Relaxed surfaces of FePO4 (C2221)

Miller indices refer to the conventional cell with roughly a = 7.2 Å, b = 7.2 Å, c = 7.0 Å. A slab's termination, or an adsorbate's site, needn't be the most stable one. Unless it was free, the lattice is the bulk crystal's, which may come from another functional.

A (110) slab (6 Fe, 24 O and 6 P atoms), relaxed in r2SCAN+U:
36
Lattice="5.1125 0 0 0 7.1023 0 0 0 27.8485" pbc="T T F"
O 0.54 2.645 7.377
O 1.219 5.003 8.334
O 3.629 0.287 8.439
O 2.837 3.122 8.377
P 1.362 3.483 8.365
Fe 4.325 2.055 8.658
O 0.616 3.14 9.729
P 3.271 7.02 9.89
Fe 0.723 5.264 10.227
O 1.789 6.89 10.193
O 4.023 5.774 10.356
O 3.839 1.208 10.611
O 1.161 4.763 12.005
Fe 4.178 1.829 12.392
O 0.841 2.318 12.629
O 3.119 3.333 12.634
P 1.629 3.614 12.888
O 3.688 0.444 13.51
O 1.448 3.995 14.365
P 3.507 0.063 14.988
O 4.295 5.869 15.247
O 2.018 6.884 15.242
Fe 0.958 5.38 15.483
O 3.976 1.212 15.87
O 1.299 4.76 17.265
O 1.114 2.223 17.519
Fe 4.414 1.713 17.649
O 3.349 3.339 17.682
P 1.866 3.469 17.985
O 4.522 6.691 18.146
Fe 0.813 5.606 19.217
O 1.509 3.838 19.437
O 3.918 1.452 19.542
O 2.301 6.672 19.498
P 3.776 7.035 19.51
O 4.598 6.196 20.499

A (101) slab (10 Fe, 40 O and 10 P atoms), relaxed in r2SCAN+U with the first 20 atoms held:
60
Lattice="7.216 0 0 0 10.145 0 0 0 26.5992" pbc="T T F"
O 3.874 10.098 11.376
O 4.827 7.779 11.511
O 3.342 4.469 11.922
O 2.389 8.182 11.922
O 5.997 2.063 12.142
O 6.95 5.776 12.142
O 1.219 2.466 12.553
O 0.266 0.147 12.688
P 0 1.632 12.967
Fe 2.252 3.829 13.3
Fe 1.356 8.902 13.3
P 0 6.027 13.632
O 0.266 7.512 13.912
O 1.219 5.193 14.046
O 6.95 1.882 14.457
O 5.997 5.596 14.458
O 3.342 3.19 14.677
O 2.389 9.622 14.677
O 4.827 10.025 15.088
O 3.874 7.706 15.223
O 5.702 6.98 7.368
O 1.053 7.444 7.399
O 0.57 2.073 7.644
P 7.014 6.647 7.909
O 0.131 5.137 7.951
Fe 1.099 3.721 8.607
Fe 1.513 8.393 8.934
P 0.273 1.321 8.96
O 1.137 0.058 9.101
O 6.029 0.892 9.216
O 2.498 4.635 9.508
O 7.173 7.155 9.485
O 3.259 8.32 9.626
O 0.643 2.433 9.979
O 4.898 5.05 10.077
O 3.915 2.735 10.174
P 3.65 4.223 10.433
Fe 4.997 1.34 10.73
Fe 5.9 6.45 10.761
P 3.61 8.615 11.094
P 3.61 9.189 15.505
Fe 5.9 1.209 15.839
Fe 4.997 6.319 15.87
P 3.65 3.436 16.166
O 3.915 4.924 16.425
O 4.898 2.609 16.522
O 0.643 5.226 16.62
O 3.259 9.484 16.973
O 7.173 0.504 17.115
O 2.498 3.024 17.091
O 6.029 6.767 17.383
O 1.137 7.601 17.499
P 0.273 6.338 17.639
Fe 1.513 9.411 17.665
Fe 1.099 3.938 17.992
O 0.131 2.522 18.648
P 7.014 1.012 18.691
O 0.57 5.586 18.955
O 1.053 0.215 19.201
O 5.702 0.679 19.231
